Trigonal Zr2TiRe8Al from first principles

Zr2TiRe8Al was built from Ti3Mn8Al (P3m1; itself a constructed crystal) by replacing Mn by Re, then replacing 66.7% of the Ti by Zr in an ordered pattern.

How was it computed?
We optimised the atoms and lattice with plane-wave r2SCAN in VASP, keeping the symmetry. We then ran LDA (VASP) on the result. For comparison we relaxed it with PBEsol (Quantum ESPRESSO) and the machine-learned potential MACE-MPA-0.

Computing times, on virtual CPUs of a shared Intel Xeon server
Method | k-points | One run
r2SCAN (VASP) | 8×8×4 | not given
r2SCAN (GPAW) | 8×8×4 | 23 min on 8 CPUs
PBEsol (Quantum ESPRESSO) | 8×8×4 | not given
LDA (VASP) | 8×8×4 | not given
OFR2 (VASP) | 8×8×4 | not given
MACE-MPA-0 | n/a | under 1 s on 1 CPU
One run is the wall time to compute the 12-atom cell from scratch, at fixed geometry with those k-points, plus any analysis of its bands, orbitals and charges, which differs between methods.

The density of states is a broadened average over interpolated bands, and can be 20% or more from the value at the Fermi level itself.

Where are the atoms?
The crystal is trigonal (P3m1). Its primitive cell in extended XYZ format, in Å:
12
Lattice="-2.6045 -4.5111 0 5.209 0 0 0 0 8.5033" pbc="T T T"
Al 2.604 -1.504 7.449
Zr 0 0 8.498
Zr 2.604 -1.504 4.321
Ti 0 0 3.195
Re 0 -3.007 3.704
Re 0 -3.007 7.99
Re 1.351 -2.227 1.621
Re 3.858 -2.227 1.621
Re 2.604 -0.056 1.621
Re -1.347 -3.785 5.861
Re 1.347 -3.785 5.861
Re 0 -1.451 5.861

What does the calculation predict?
Property | Method and value
Formation energy (eV/atom) | r2SCAN gives −0.290, PBEsol gives −0.212, MACE-MPA-0 gives −0.223
Volume per atom (Å³) | r2SCAN gives 16.65, PBEsol gives 16.43, MACE-MPA-0 gives 16.82
Bulk modulus (GPa) | MACE-MPA-0 gives 274
Density of states within 0.4 eV of E_F (states/eV per atom) | r2SCAN gives 0.74, PBEsol gives 0.79, LDA gives 0.81

It has no band gap in r2SCAN, and the states at the Fermi level are mainly Re d.

What is known of its stability?
At 0 K, MACE-MPA-0 finds no imaginary vibration in a supercell of 48 atoms.